Relaxed point defects in Cu2HgSiTe2S2 (C2)

Each is one defect in a periodic cell, named by the atoms that it adds and removes. Nearby atoms may have rearranged, and its site needn't be the most stable one. Unless it was free, the lattice is the bulk crystal's, which may come from another functional.

One interstitial Hg atom (Cu12Hg7S12Si6Te12, charge +1, atomic moments summing to 0.7 μB), loosely relaxed in r2SCAN:
49
Lattice="3.6 -8.7241 5.2199 3.6 8.7241 5.2199 -5.1102 0 10.4183" pbc="T T T"
S 0.647 1.152 2.338
Cu 1.456 -3.061 3.668
Cu 1.389 2.907 3.844
Te -0.396 -1.366 4.524
Te 1.539 1.615 6.022
Te 1.45 -4.109 6.108
Hg 4.082 -5.121 6.681
Cu -0.252 -0.091 6.773
S -2.015 1.3 7.276
S 4.102 4.28 7.264
S 4.143 -1.572 7.353
Si 2.354 3.16 7.834
Si 2.384 -8.552 7.921
Si 2.316 -2.572 7.94
S 0.542 4.213 8.342
S 0.54 -1.477 8.418
Cu -1.23 -2.904 8.792
Cu -1.189 2.779 8.817
Cu 4.883 -0.098 8.918
Te -2.96 -1.217 9.693
Te 3.261 1.731 9.715
Te 3.161 -4.097 9.817
Hg 1.087 0.154 10.435
Hg 1.095 -5.856 10.451
Hg 1.094 5.714 10.452
Te -0.984 -4.105 11.078
Te 5.143 -1.232 11.222
Te -1.085 1.716 11.184
Cu -2.712 -0.106 12.017
Cu 3.4 -2.909 12.104
Cu 3.376 2.756 12.089
S 1.652 -1.457 12.475
S 1.647 4.204 12.556
Si -0.116 -2.566 12.943
Si -0.197 -8.542 12.984
Si -0.167 3.156 13.064
S -1.936 -1.573 13.559
S 4.203 1.288 13.637
S -1.916 4.269 13.647
Cu 2.428 -0.085 14.138
Hg -1.873 -5.114 14.23
Te 0.736 -4.094 14.783
Te 0.648 1.631 14.894
Hg -1.455 -0.013 15.663
Hg -1.462 5.91 15.66
Te 2.588 -1.361 16.382
Cu 0.784 2.905 17.093
Cu 0.749 -3.067 17.234
S 1.533 1.149 18.59

One interstitial Si atom (Cu12Hg6S12Si7Te12, charge +4), loosely relaxed in r2SCAN:
49
Lattice="3.6 -8.7241 5.2199 3.6 8.7241 5.2199 -5.1102 0 10.4183" pbc="T T T"
S 0.283 1.515 1.957
Cu 1.277 -2.832 3.353
Cu 1.268 2.856 3.654
Te -0.4 -1.294 4.508
Hg 3.543 5.725 5.18
Te 1.609 -4.156 5.996
Te 1.464 1.687 5.95
Cu -0.177 -0.084 6.779
S 4.146 -1.493 7.259
S 4.123 4.237 7.273
S -1.957 1.185 7.43
Si 2.329 -8.65 7.822
Si 2.36 -5.792 7.829
Si 2.335 -2.445 7.823
Si 2.327 3.178 7.815
S 0.511 -1.506 8.378
S 0.525 4.226 8.368
Cu -1.245 -2.927 8.782
Cu -1.294 2.897 8.806
Cu 4.831 -0.079 8.863
Te 3.059 -4.121 9.68
Te -3.063 -1.325 9.692
Te 3.202 1.703 9.686
Hg 1.004 0.185 10.394
Hg 1.093 5.725 10.443
Te -1.129 -4.028 11.143
Te 5.045 -1.29 11.143
Te -1.137 1.752 11.142
Hg 1.009 -5.612 11.276
Cu -2.273 -0.336 11.857
Cu 3.319 2.854 11.989
Cu 3.363 -2.837 12.297
S 1.535 -1.524 12.389
S 1.579 4.243 12.522
Si -0.229 -8.573 13.029
Si -0.228 -2.583 13.03
Si -0.236 3.161 13.029
S -2.066 4.223 13.535
S -1.996 -1.536 13.68
S 4.403 1.551 13.673
Cu 1.805 -0.325 14.216
Hg -1.447 -5.615 14.79
Te 0.69 -4.015 14.921
Te 0.673 1.769 14.921
Hg -1.453 0.188 15.642
Te 2.603 -1.328 16.371
Cu 0.782 -2.925 17.291
Cu 0.827 2.904 17.261
S 1.5 1.189 18.631

One interstitial Si atom (Cu12Hg6S12Si7Te12, charge +2), loosely relaxed in r2SCAN:
49
Lattice="3.6 -8.7241 5.2199 3.6 8.7241 5.2199 -5.1102 0 10.4183" pbc="T T T"
S 0.333 1.113 1.964
Cu 1.293 -2.922 3.599
Cu 0.678 2.549 3.686
Te -0.479 -1.269 4.481
Hg 3.85 6.216 5.818
Te 1.592 -4.147 5.867
Te 1.477 1.623 5.914
Cu -0.287 -0.076 6.801
S 4.169 -1.583 7.248
S -2.041 1.337 7.284
S 4.165 4.181 7.348
Si 2.365 -2.671 7.758
Si 2.298 3.164 7.767
S 0.589 -1.565 8.304
S 0.502 4.221 8.314
Cu -1.126 -2.986 8.839
Cu 4.856 -0.08 8.806
Cu -1.237 2.814 8.83
Te -2.864 -1.199 9.644
Te 3.092 1.635 9.626
Te 3.066 -4.14 9.713
Hg 0.966 -5.915 10.394
Hg 0.975 0.046 10.424
Hg 1.061 5.735 10.42
Te -1.064 -4.155 11.148
Te 4.982 -1.303 11.101
Te -1.185 1.865 11.309
Cu 3.497 2.812 11.866
Cu 3.294 -2.988 12.026
Cu -2.853 -0.095 11.985
S 1.54 -1.535 12.455
S 1.821 4.26 12.455
Si -3.041 3.632 12.676
Si -0.231 -8.493 13.001
Si -0.254 -2.608 12.974
Si 5.749 0.111 13.023
Si 0.025 3.302 13.045
S -2.037 -1.544 13.529
S 4.067 1.342 13.5
S -1.461 4.77 13.656
Cu 2.276 -0.006 13.964
Te 0.589 -4.157 14.808
Te 0.619 1.719 14.904
Hg -1.545 -5.92 15.521
Hg -1.488 0.019 15.561
Te 2.602 -1.189 16.251
Cu 0.886 -2.899 17.075
Cu 0.844 2.83 17.218
S 1.541 1.269 18.721

One interstitial Si atom (Cu12Hg6S12Si7Te12, charge +3, atomic moments summing to 0.6 μB), loosely relaxed in r2SCAN:
49
Lattice="3.6 -8.7241 5.2199 3.6 8.7241 5.2199 -5.1102 0 10.4183" pbc="T T T"
S 0.323 1.452 1.973
Cu 1.295 -2.846 3.451
Cu 1.247 2.853 3.653
Te -0.419 -1.279 4.519
Hg 3.563 5.733 5.182
Te 1.553 -4.089 5.918
Te 1.481 1.677 5.949
Cu -0.185 -0.07 6.794
S 4.146 -1.51 7.271
S 4.116 4.264 7.302
S -1.966 1.231 7.402
Si 2.329 -8.657 7.823
Si 2.357 -5.819 7.823
Si 2.332 -2.485 7.821
Si 2.325 3.176 7.817
S 0.53 4.256 8.34
S 0.507 -1.526 8.37
Cu -1.235 -2.962 8.804
Cu -1.26 2.902 8.795
Cu 4.833 -0.061 8.856
Te 3.115 -4.064 9.741
Te -3.046 -1.315 9.666
Te 3.171 1.687 9.689
Hg 0.989 0.132 10.397
Hg 1.077 5.73 10.448
Hg 1.084 -5.595 11.111
Te 5.064 -1.273 11.132
Te -1.126 1.751 11.128
Te -1.13 -4.055 11.169
Cu -2.335 -0.302 11.844
Cu 3.373 2.853 11.978
Cu 3.352 -2.841 12.207
S 1.531 -1.511 12.425
S 1.593 4.225 12.523
Si -0.23 -8.525 13.029
Si -0.229 -2.59 13.03
Si -0.231 3.156 13.027
S -2.062 4.215 13.536
S -1.993 -1.521 13.645
S 4.362 1.484 13.659
Cu 1.858 -0.292 14.229
Hg -1.525 -5.598 14.942
Te 0.684 -4.042 14.896
Te 0.666 1.77 14.936
Hg -1.441 0.141 15.642
Te 2.581 -1.318 16.396
Cu 0.767 -2.96 17.271
Cu 0.794 2.907 17.274
S 1.506 1.231 18.66

S in place of one Cu atom (Cu11Hg6S13Si6Te12, charge +1), loosely relaxed in r2SCAN:
48
Lattice="3.6 -8.7241 5.2199 3.6 8.7241 5.2199 -5.1102 0 10.4183" pbc="T T T"
S 0.333 1.837 2.14
Cu 1.4 -3.07 3.652
Cu 1.304 3.136 3.832
Te -0.311 -1.198 4.376
Te 1.529 1.676 5.947
Te 1.439 -4.201 5.985
Cu -0.224 -0.07 6.714
S -2.019 1.298 7.211
S 4.136 -1.613 7.314
S 4.161 4.189 7.336
Si 2.327 -8.384 7.811
Si 2.333 -2.672 7.829
Si 2.339 3.138 7.825
S 0.478 -1.627 8.245
S 0.568 4.245 8.391
Cu -1.244 2.887 8.605
Cu -1.325 -3.044 8.68
Cu 4.831 -0.082 8.876
Te -2.891 -1.229 9.582
Te 3.033 1.586 9.716
Te 3.1 -4.005 9.833
Hg 1.043 -5.793 10.396
Hg 0.939 -0.164 10.394
Hg 1.167 5.897 10.446
Te -1.038 -4.142 11.123
Te 5.183 -1.206 11.181
Te -1.329 1.556 11.231
Cu 3.296 2.773 11.977
Cu 3.431 -2.88 12.15
S 1.481 4.123 12.419
S 1.609 -1.537 12.533
S -3.092 0.518 12.701
Si -0.21 -8.524 12.973
Si -0.106 -2.746 13.042
Si -0.339 3.147 13.08
S 4.124 1.363 13.571
S -2.008 4.369 13.609
S -1.862 -1.782 13.687
Cu 2.343 -0.011 14.067
Te 0.718 -4.217 14.916
Te 0.579 1.665 14.901
Hg -1.639 -5.637 15.183
Hg -1.475 -0.06 15.652
Hg -1.321 5.91 15.763
Te 2.574 -1.256 16.303
Cu 0.831 -2.947 17.194
Cu 0.847 2.843 17.196
S 1.533 1.241 18.685

S in place of one Si atom (Cu12Hg6S13Si5Te12, charge +2), loosely relaxed in r2SCAN:
48
Lattice="3.6 -8.7241 5.2199 3.6 8.7241 5.2199 -5.1102 0 10.4183" pbc="T T T"
S 0.459 1.536 2.079
Cu 1.477 -3.095 3.467
Cu 1.314 2.914 3.644
Te -0.143 -1.63 4.769
Te 1.435 1.669 5.938
Te 1.397 -3.966 5.973
Cu -0.224 -0.149 6.843
S 4.116 -1.495 7.167
S 4.125 4.188 7.228
S -1.99 1.282 7.33
S 2.339 -8.305 7.817
Si 2.329 -2.468 7.842
Si 2.323 3.134 7.816
S 0.516 4.185 8.404
S 0.542 -1.495 8.518
Cu -1.273 -2.901 8.927
Cu 4.869 -0.152 8.851
Cu -1.293 2.836 8.867
Te 3.246 -3.992 9.685
Te -3.059 -1.208 9.746
Te 3.208 1.691 9.707
Hg 1.068 5.793 10.479
Hg 1.103 -5.806 10.581
Hg 1.11 0.094 10.556
Te 4.845 -1.547 10.974
Te -1.034 -4.154 11.163
Te -1.076 1.678 11.176
Cu -2.94 0.107 12.007
Cu 3.323 2.925 12.001
Cu 3.199 -3.085 12.154
S 1.577 -1.538 12.59
S 1.564 4.279 12.586
Si -0.227 -8.507 13.029
Si -0.229 -2.626 13.029
Si -0.23 3.177 13.034
S -2.034 -1.532 13.465
S 4.177 1.515 13.531
S -2.027 4.269 13.499
Cu 2.471 0.094 14.048
Te 0.564 -4.137 14.916
Te 0.614 1.667 14.882
Hg -1.56 -5.794 15.411
Hg -1.559 0.073 15.526
Hg -1.547 5.813 15.578
Te 2.595 -1.209 16.32
Cu 0.817 -2.903 17.167
Cu 0.813 2.826 17.188
S 1.519 1.267 18.72

S in place of one Si atom (Cu12Hg6S13Si5Te12, charge +1, atomic moments summing to 0.8 μB), loosely relaxed in r2SCAN:
48
Lattice="3.6 -8.7241 5.2199 3.6 8.7241 5.2199 -5.1102 0 10.4183" pbc="T T T"
S 0.859 1.381 2.078
Cu 1.347 -3.018 3.638
Cu 1.382 2.907 3.628
Te -0.325 -1.266 4.45
Hg 3.55 -0.027 5.22
Hg 3.583 5.89 5.259
Te 1.49 1.691 5.944
Te 1.476 -4.15 5.96
Cu -0.265 -0.097 6.718
S 4.125 -1.538 7.315
S -2.022 1.346 7.285
S 4.121 4.245 7.298
S 2.375 -8.174 7.819
Si 2.324 -2.615 7.82
Si 2.329 3.159 7.824
S 0.522 -1.54 8.332
S 0.532 4.246 8.345
Cu -1.254 2.868 8.823
Cu -1.254 -2.927 8.856
Cu 4.907 -0.096 8.936
Te 3.158 -4.142 9.69
Te -2.997 -1.218 9.693
Te 3.167 1.704 9.716
Hg 0.988 -5.901 10.345
Hg 1.109 -0.03 10.421
Hg 1.059 5.9 10.366
Te -1.051 -4.162 11.141
Te -0.977 1.711 11.128
Te 4.991 -1.274 11.199
Cu 3.302 -3.015 12.009
Cu -2.606 -0.047 11.983
Cu 3.243 2.905 12.049
S 1.542 -1.586 12.525
S 1.53 4.343 12.505
Si -0.227 -8.448 13.035
Si -0.227 -2.709 13.032
Si -0.229 3.219 13.029
S -1.998 -1.594 13.548
S 3.785 1.375 13.572
S -2.002 4.323 13.556
Cu 2.144 -0.043 14.099
Te 0.595 -4.159 14.928
Te 0.512 1.715 14.944
Hg -1.461 -5.879 15.693
Te 2.532 -1.221 16.384
Cu 0.786 -2.932 17.213
Cu 0.798 2.862 17.251
S 1.56 1.337 18.786

Te in place of one Cu atom (Cu11Hg6S12Si6Te13, charge +3), relaxed in r2SCAN:
48
Lattice="3.6 -8.7241 5.2199 3.6 8.7241 5.2199 -5.1102 0 10.4183" pbc="T T T"
Cu 1.366 -3.012 3.615
Cu 1.3 2.824 3.683
Te -0.312 -1.087 4.293
Hg 3.746 0.071 5.5
Te 1.38 -4.129 5.952
Te 1.496 1.651 5.977
Cu -0.263 -0.09 6.726
S 3.651 -6.81 7.173
S -2.028 1.301 7.214
S 4.12 4.253 7.303
S 4.176 -1.639 7.359
Si 2.188 -8.299 7.764
Si 2.349 -2.698 7.81
Si 2.343 3.153 7.841
S 0.539 -1.588 8.275
S 0.55 4.239 8.395
Cu -1.217 2.811 8.723
Cu -1.185 -3.05 8.763
Cu 4.852 -0.086 8.902
Te -2.907 -1.262 9.622
Te 3.164 -4.13 9.761
Te 3.131 1.661 9.755
Hg 1.135 5.957 10.291
Hg 1.027 -5.787 10.376
Hg 1.146 -0.17 10.392
Te -1.013 1.628 11.122
Te -1.052 -4.146 11.162
Te 5.133 -1.231 11.178
Cu 3.438 -2.973 12.062
Cu 3.22 2.891 12.063
S 1.47 4.284 12.448
S 1.655 -1.588 12.516
Te -3.073 0.292 12.701
Si -0.212 -8.498 12.995
Si -0.066 -2.757 13.037
Si -0.271 3.176 13.069
S 3.982 1.367 13.595
S -2.044 4.253 13.596
S -1.779 -1.797 13.884
Cu 2.276 -0.088 14.099
Te 0.698 -4.236 14.923
Te 0.614 1.706 14.924
Hg -1.728 -5.504 15.056
Hg -1.42 5.873 15.646
Te 2.566 -1.29 16.362
Cu 0.833 -3.003 17.236
Cu 0.793 2.886 17.251
S 1.52 1.244 18.685

Te in place of one Cu atom (Cu11Hg6S12Si6Te13, charge +1), loosely relaxed in r2SCAN:
48
Lattice="3.6 -8.7241 5.2199 3.6 8.7241 5.2199 -5.1102 0 10.4183" pbc="T T T"
Cu 1.333 -3.003 3.692
Cu 1.274 3.021 3.715
Te -0.377 -1.108 4.38
Hg 3.755 0.152 5.594
Te 1.417 -4.172 5.995
Te 1.52 1.74 5.963
Cu -0.219 -0.004 6.727
S -2.036 1.355 7.16
S 3.767 -6.915 7.275
S 4.141 4.284 7.319
S 4.198 -1.652 7.366
Si 2.232 -8.323 7.782
Si 2.341 -2.658 7.831
Si 2.348 3.189 7.832
S 0.517 -1.571 8.245
S 0.545 4.24 8.387
Cu -1.268 -3.004 8.636
Cu -1.222 2.787 8.722
Cu 4.893 -0.077 8.888
Te -2.89 -1.217 9.467
Te 3.113 1.623 9.679
Te 3.115 -4.049 9.787
Hg 1.003 -5.759 10.314
Hg 1.01 -0.09 10.368
Hg 1.108 5.862 10.383
Te -1.072 -4.09 11.106
Te 5.159 -1.215 11.191
Te -1.189 1.542 11.192
Cu 3.28 2.791 11.974
Cu 3.422 -2.917 12.101
S 1.491 4.161 12.411
S 1.61 -1.56 12.49
Si -0.205 -8.494 12.904
Te -3.035 0.022 12.921
Si -0.067 -2.787 13.022
Si -0.315 3.146 13.034
S 4 1.343 13.57
S -2.027 4.299 13.588
S -1.719 -1.913 14.041
Cu 2.25 -0.06 14.05
Te 0.719 -4.271 14.907
Te 0.598 1.707 14.894
Hg -1.658 -5.639 15.209
Hg -1.337 5.96 15.662
Te 2.548 -1.271 16.266
Cu 0.86 -3.007 17.179
Cu 0.812 2.909 17.213
S 1.547 1.269 18.642

Te in place of one Cu atom (Cu11Hg6S12Si6Te13, charge +2, atomic moments summing to 0.7 μB), loosely relaxed in r2SCAN:
48
Lattice="3.6 -8.7241 5.2199 3.6 8.7241 5.2199 -5.1102 0 10.4183" pbc="T T T"
Cu 1.357 -3.009 3.623
Cu 1.325 2.826 3.674
Te -0.329 -1.093 4.319
Hg 3.744 0.078 5.534
Te 1.363 -4.132 5.96
Te 1.504 1.674 6.004
Cu -0.251 -0.087 6.725
S 3.644 -6.836 7.186
S -2.02 1.309 7.209
S 4.131 4.257 7.3
S 4.189 -1.656 7.372
Si 2.187 -8.32 7.775
Si 2.35 -2.698 7.82
Si 2.345 3.176 7.845
S 0.54 -1.594 8.275
S 0.552 4.25 8.402
Cu -1.229 -3.017 8.724
Cu -1.209 2.808 8.733
Cu 4.856 -0.085 8.903
Te -2.903 -1.243 9.587
Te 3.127 1.651 9.72
Te 3.175 -4.119 9.775
Hg 1.14 5.919 10.346
Hg 1.031 -5.793 10.368
Hg 1.122 -0.161 10.384
Te -1.048 -4.119 11.135
Te -1.058 1.615 11.141
Te 5.138 -1.224 11.18
Cu 3.237 2.828 12.029
Cu 3.434 -2.953 12.08
S 1.489 4.234 12.442
S 1.64 -1.581 12.513
Te -3.056 0.31 12.776
Si -0.207 -8.499 12.975
Si -0.085 -2.745 13.035
Si -0.279 3.172 13.058
S 3.973 1.347 13.596
S -2.039 4.271 13.588
S -1.791 -1.796 13.902
Cu 2.26 -0.086 14.095
Te 0.708 -4.236 14.909
Te 0.592 1.696 14.911
Hg -1.734 -5.521 15.061
Hg -1.397 5.899 15.655
Te 2.58 -1.284 16.336
Cu 0.854 -2.999 17.201
Cu 0.813 2.895 17.229
S 1.524 1.243 18.664

Te in place of one Hg atom (Cu12Hg5S12Si6Te13, charge +2), loosely relaxed in r2SCAN:
48
Lattice="3.6 -8.7241 5.2199 3.6 8.7241 5.2199 -5.1102 0 10.4183" pbc="T T T"
S 0.6 1.32 2.428
Cu 1.308 -2.949 3.717
Cu 1.401 3.003 3.751
Te -0.451 -1.288 4.608
Te 3.579 -6.591 5.225
Te 1.68 -4.199 5.911
Te 1.52 1.691 5.999
Cu -0.255 -0.004 6.849
S 4.171 -1.534 7.317
S -2.052 1.373 7.287
S 4.068 4.323 7.347
Si 2.393 -2.634 7.827
Si 2.341 -8.507 7.946
Si 2.295 3.192 7.857
S 0.542 -1.597 8.276
S 0.481 4.298 8.318
Cu 4.897 0.013 8.832
Cu -1.277 -2.872 8.862
Cu -1.326 2.984 8.852
Te 3.158 -4.101 9.721
Te -3.046 -1.159 9.682
Te 3.147 1.711 9.732
Hg 1.048 -5.786 10.425
Hg 1.049 -0.02 10.431
Hg 1.053 5.735 10.435
Te -1.061 -4.102 11.133
Te -1.043 1.711 11.117
Te 5.142 -1.171 11.177
Cu 3.368 -2.889 12
Cu -2.793 0.016 12.025
Cu 3.415 2.971 11.998
S 1.561 -1.603 12.587
S 1.626 4.298 12.551
Si -0.236 -8.497 12.912
Si -0.29 -2.639 13.032
Si -0.194 3.194 12.999
S -2.064 -1.531 13.541
S -1.969 4.323 13.512
S 4.155 1.365 13.57
Cu 2.354 -0.003 14.011
Te 0.408 -4.198 14.948
Te 0.578 1.691 14.859
Hg -1.507 0.01 15.64
Hg -1.505 5.817 15.635
Te 2.558 -1.281 16.252
Cu 0.805 -2.947 17.132
Cu 0.693 3.001 17.108
S 1.498 1.319 18.424

Te in place of one Hg atom (Cu12Hg5S12Si6Te13, charge +1, atomic moments summing to 0.6 μB), relaxed in r2SCAN:
48
Lattice="3.6 -8.7241 5.2199 3.6 8.7241 5.2199 -5.1102 0 10.4183" pbc="T T T"
S 0.591 1.304 2.447
Cu 1.349 -2.943 3.701
Cu 1.4 2.995 3.765
Te -0.442 -1.308 4.608
Te 3.541 -6.633 5.268
Te 1.7 -4.196 5.925
Te 1.522 1.683 5.999
Cu -0.261 -0.006 6.844
S 4.15 -1.531 7.332
S -2.052 1.372 7.287
S 4.082 4.325 7.346
Si 2.366 -2.633 7.833
Si 2.308 3.191 7.853
Si 2.335 -8.527 7.959
S 0.539 -1.574 8.308
S 0.49 4.284 8.311
Cu 4.881 0.017 8.839
Cu -1.343 2.989 8.841
Cu -1.281 -2.871 8.86
Te 3.158 -4.101 9.728
Te -3.05 -1.157 9.679
Te 3.141 1.72 9.741
Hg 1.045 -5.793 10.424
Hg 1.04 0.012 10.426
Hg 1.047 5.716 10.435
Te -1.053 -4.093 11.125
Te -1.054 1.728 11.111
Te 5.144 -1.182 11.182
Cu 3.368 -2.893 12.005
Cu -2.784 0.022 12.024
Cu 3.435 2.982 12.009
S 1.571 -1.551 12.526
S 1.617 4.287 12.557
Si -0.24 -8.5 12.9
Si -0.242 -2.624 13.019
Si -0.204 3.189 13
S -2.035 -1.526 13.52
S -1.98 4.32 13.508
S 4.155 1.36 13.567
Cu 2.354 -0.002 14.019
Te 0.418 -4.167 14.914
Te 0.579 1.691 14.862
Hg -1.504 -0.007 15.633
Hg -1.501 5.81 15.631
Te 2.55 -1.293 16.258
Cu 0.768 -2.945 17.146
Cu 0.705 3.001 17.098
S 1.501 1.314 18.425

Te in place of one Si atom (Cu12Hg6S12Si5Te13, charge +2), relaxed in r2SCAN:
48
Lattice="3.6 -8.7241 5.2199 3.6 8.7241 5.2199 -5.1102 0 10.4183" pbc="T T T"
S 0.979 1.469 2.01
Cu 1.402 2.939 3.62
Cu 1.411 -3.071 3.652
Te -0.276 -1.41 4.614
Hg 3.528 -0.022 5.195
Te 1.477 1.699 5.932
Te 1.486 -4.173 5.995
Cu -0.229 -0.088 6.8
S 4.111 -1.542 7.268
S -2.009 1.326 7.292
S 4.127 4.242 7.309
Te 2.337 -8.283 7.828
Si 2.323 -2.6 7.826
Si 2.323 3.162 7.819
S 0.527 4.248 8.339
S 0.536 -1.546 8.396
Cu -1.268 2.885 8.791
Cu -1.258 -2.919 8.855
Cu 4.885 -0.078 8.857
Te 3.143 -4.175 9.655
Te -2.997 -1.216 9.687
Te 3.168 1.705 9.707
Hg 0.995 5.839 10.384
Hg 0.975 -5.849 10.481
Hg 1.129 -0.024 10.456
Te 4.942 -1.397 11.049
Te -0.942 1.746 11.098
Te -1.079 -4.129 11.15
Cu -2.545 -0.027 11.931
Cu 3.245 -3.071 11.987
Cu 3.233 2.92 12.025
S 1.566 -1.578 12.534
S 1.528 4.345 12.517
Si -0.228 -8.459 13.036
Si -0.229 -2.671 13.029
Si -0.232 3.229 13.033
S -2.022 -1.577 13.533
S 3.677 1.454 13.628
S -1.99 4.347 13.551
Cu 2.085 -0.031 14.138
Te 0.618 -4.12 14.912
Te 0.482 1.745 14.965
Hg -1.447 -5.827 15.581
Hg -1.456 5.833 15.682
Te 2.532 -1.216 16.385
Cu 0.788 -2.921 17.214
Cu 0.812 2.873 17.277
S 1.554 1.328 18.782

Te in place of one Si atom (Cu12Hg6S12Si5Te13, charge +1, atomic moments summing to 0.8 μB), relaxed in r2SCAN:
48
Lattice="3.6 -8.7241 5.2199 3.6 8.7241 5.2199 -5.1102 0 10.4183" pbc="T T T"
S 1.115 1.434 2
Cu 1.415 2.916 3.634
Cu 1.352 -3.032 3.684
Te -0.33 -1.306 4.551
Hg 3.486 -0.078 5.231
Te 1.517 -4.212 5.975
Te 1.467 1.698 5.956
Cu -0.269 -0.077 6.801
S 4.113 -1.571 7.312
S -2.03 1.362 7.287
S 4.116 4.267 7.322
Te 2.337 -8.088 7.825
Si 2.324 -2.663 7.825
Si 2.323 3.175 7.82
S 0.533 -1.576 8.345
S 0.533 4.274 8.317
Cu -1.246 2.891 8.8
Cu -1.254 -2.929 8.853
Cu 4.914 -0.067 8.856
Te 3.124 -4.208 9.675
Te -2.983 -1.213 9.678
Te 3.177 1.704 9.691
Hg 0.93 -5.881 10.379
Hg 1.171 -0.083 10.418
Hg 1.007 5.874 10.362
Te -1.09 -4.14 11.148
Te 4.998 -1.296 11.105
Te -0.863 1.733 11.087
Cu -2.442 -0.083 11.926
Cu 3.299 -3.019 11.957
Cu 3.223 2.913 12.014
S 1.548 -1.604 12.53
S 1.527 4.355 12.508
Si -0.228 -8.439 13.035
Si -0.228 -2.716 13.032
Si -0.231 3.238 13.032
S -2.007 -1.613 13.544
S 3.543 1.426 13.641
S -1.991 4.353 13.563
Cu 1.992 -0.082 14.153
Te 0.629 -4.135 14.92
Te 0.405 1.733 14.976
Hg -1.397 -5.873 15.677
Hg -1.467 5.873 15.697
Te 2.521 -1.221 16.399
Cu 0.784 -2.933 17.218
Cu 0.783 2.879 17.264
S 1.57 1.359 18.782

Cu in place of one S atom (Cu13Hg6S11Si6Te12, charge +1), loosely relaxed in r2SCAN:
48
Lattice="3.6 -8.7241 5.2199 3.6 8.7241 5.2199 -5.1102 0 10.4183" pbc="T T T"
Cu 1.286 -2.974 3.613
Cu 1.51 3.3 4.001
Te -0.376 -1.12 4.343
Hg 3.536 -0.004 5.213
Hg 3.583 5.862 5.364
Te 1.537 -4.142 5.949
Te 1.471 1.7 5.95
Cu -0.302 -0.053 6.699
S 4.117 -1.535 7.303
S -2.037 1.334 7.321
S 4.118 4.224 7.332
Si 2.288 -8.229 7.746
Cu 2.887 -5.979 7.741
Si 2.284 -2.565 7.777
Si 2.307 3.166 7.846
S 0.498 -1.485 8.302
S 0.535 4.274 8.371
Cu -1.22 -2.936 8.777
Cu -1.265 2.922 8.803
Cu 4.871 -0.038 8.856
Te -3.016 -1.28 9.636
Te 2.987 -4.151 9.671
Te 3.126 1.67 9.708
Hg 1.171 5.889 10.432
Hg 0.831 -6.002 10.455
Hg 0.984 0.019 10.467
Te -1.094 -4.149 11.109
Te 5.071 -1.178 11.16
Te -1.102 1.778 11.152
Cu -2.113 -0.37 11.795
Cu 3.408 2.845 12.019
Cu 3.405 -2.923 12.095
S 1.545 -1.649 12.509
S 1.602 4.256 12.491
Si -0.249 -8.484 13.006
Si -0.229 -2.765 13.045
Si -0.216 3.23 13.047
S -1.946 4.436 13.508
S -1.992 -1.644 13.578
S 3.922 1.267 13.571
Cu 2.172 -0.112 14.034
Te 0.5 -4.246 14.938
Te 0.516 1.679 14.903
Hg -1.408 -6.244 15.777
Te 2.567 -1.244 16.322
Cu 0.764 -2.901 17.109
Cu 0.779 2.848 17.206
S 1.547 1.32 18.731

Cu in place of one S atom (Cu13Hg6S11Si6Te12, charge -1), loosely relaxed in r2SCAN:
48
Lattice="3.6 -8.7241 5.2199 3.6 8.7241 5.2199 -5.1102 0 10.4183" pbc="T T T"
Cu 1.285 -2.938 3.609
Cu 1.417 3.176 3.749
Te -0.454 -1.132 4.343
Hg 3.444 -0.058 5.212
Hg 3.59 5.95 5.308
Te 1.7 -4.239 5.925
Te 1.423 1.743 5.904
Cu -0.336 -0.04 6.685
S -2.074 1.38 7.247
S 4.093 -1.539 7.292
S 4.104 4.293 7.28
Cu 2.681 -5.927 7.708
Si 2.256 -2.599 7.727
Si 2.297 3.219 7.791
Si 2.05 -8.125 7.853
S 0.49 -1.487 8.273
S 0.498 4.292 8.319
Cu -1.252 -2.91 8.79
Cu 4.942 -0.004 8.777
Cu -1.367 2.979 8.785
Te -3.01 -1.204 9.598
Te 3.243 1.773 9.641
Te 3.016 -4.117 9.656
Hg 0.832 -5.959 10.289
Hg 1.303 -0.076 10.361
Hg 1.112 5.896 10.402
Te -0.744 1.744 11.022
Te -1.103 -4.117 11.085
Te 5.057 -1.115 11.149
Cu -2.182 -0.19 11.765
Hg -3.912 1.833 11.808
Cu 3.398 -2.9 12.021
Cu 3.463 2.888 12.083
S 1.515 -1.644 12.47
S 1.616 4.277 12.497
Si -0.314 -8.396 12.964
Si -0.231 -2.768 13.048
Si -0.187 3.211 13.021
S -2.011 -1.59 13.488
S -1.927 4.398 13.502
S 3.614 1.175 13.607
Cu 1.943 -0.221 14.157
Te 0.317 -4.291 14.91
Te 0.407 1.689 14.949
Te 2.499 -1.303 16.386
Cu 0.691 -2.993 17.107
Cu 0.786 2.888 17.221
S 1.587 1.419 18.778

Cu in place of one S atom (Cu13Hg6S11Si6Te12, charge -3), loosely relaxed in r2SCAN:
48
Lattice="3.6 -8.7241 5.2199 3.6 8.7241 5.2199 -5.1102 0 10.4183" pbc="T T T"
Hg 0.919 1.326 2.114
Cu 1.235 -2.917 3.643
Cu 1.418 3.378 3.854
Te -0.479 -1.067 4.329
Hg 3.419 -0.009 4.995
Hg 3.562 5.924 5.208
Te 1.727 -4.176 5.919
Te 1.413 1.79 5.861
Cu -0.333 -0.047 6.694
S 4.135 -1.405 7.188
S 4.186 4.327 7.252
S -1.972 1.339 7.515
Si 2.363 -2.516 7.71
Si 2.36 3.258 7.696
Cu 2.433 -5.828 7.888
S 0.562 -1.455 8.262
S 0.562 4.332 8.289
Cu 4.927 -0.001 8.815
Cu -1.117 -2.944 8.872
Cu -1.273 3.067 8.868
Te 3.207 1.831 9.53
Te 3.003 -3.968 9.656
Te -2.935 -1.294 9.655
Hg 0.889 -6.574 10.09
Hg 1.278 -0.047 10.395
Hg 1.137 5.904 10.373
Te -0.853 -4.296 11.074
Te 5.121 -1.166 11.118
Te -0.781 1.745 11.079
Cu -2.252 -0.159 11.819
Cu 3.373 -2.843 12.044
Cu 3.434 3.041 12
S 1.599 4.363 12.502
S 1.452 -1.683 12.557
S 3.245 0.907 12.691
Si -0.226 -2.904 13.044
Si -0.171 3.236 13.017
Si -0.206 -8.413 13.086
Si 5.331 0.728 13.167
S -2.012 -1.695 13.435
S -1.942 4.416 13.385
Cu 1.926 -0.11 14.193
Te 0.315 -4.356 14.973
Te 0.429 1.792 15.001
Te 2.594 -1.207 16.363
Cu 0.733 -2.865 17.011
Cu 0.897 2.933 17.311
S 1.641 1.373 18.826
